Relaxed surfaces of PbF3 (R-3)

Miller indices refer to the conventional cell with roughly a = 5.7 Å, c = 15.4 Å. A slab's termination, or an adsorbate's site, needn't be the most stable one. Unless it was free, the lattice is the bulk crystal's, which may come from another functional.

A (0001) slab (36 F and 12 Pb atoms), relaxed in r2SCAN+rVV10 with the first 18 atoms held:
48
Lattice="5.5306 0 0 0 9.5793 0 0 0 30.7499" pbc="T T F"
Pb 0 3.193 12.653
Pb 2.765 7.983 12.653
F 0.825 1.441 14.149
F 3.601 3.355 14.149
F 1.105 4.783 14.149
F 3.59 6.231 14.149
F 0.836 8.145 14.149
F 3.87 9.573 14.149
Pb 0 0 15.375
Pb 2.765 4.79 15.375
F 1.66 0.006 16.601
F 4.695 1.435 16.601
F 1.941 3.349 16.601
F 4.426 4.796 16.601
F 1.93 6.224 16.601
F 4.706 8.138 16.601
Pb 2.765 1.597 18.097
Pb 0 6.386 18.097
Pb 4.789 9.063 8.143
F 3.453 1.664 8.364
F 1.065 5.183 8.577
F 4.211 6.847 8.768
F 0.73 1.138 8.917
F 0.94 8.08 9.33
F 3.468 9.163 9.971
Pb 2.416 1.461 10.124
Pb 0.206 6.183 10.075
F 1.621 3.248 10.745
F 4.644 4.642 10.934
F 4.05 1.842 11.351
F 1.826 6.104 11.389
F 4.899 7.353 11.577
F 1.458 0.502 11.665
F 4.072 9.077 19.085
F 0.632 2.226 19.173
F 3.705 3.475 19.361
F 1.481 7.737 19.399
F 0.886 4.938 19.816
F 3.91 6.332 20.005
Pb 3.115 8.119 20.626
Pb 5.325 3.397 20.675
F 2.062 0.416 20.779
F 4.591 1.499 21.42
F 4.801 8.441 21.833
F 1.32 2.733 21.982
F 4.465 4.396 22.173
F 2.078 7.915 22.386
Pb 0.741 0.516 22.607
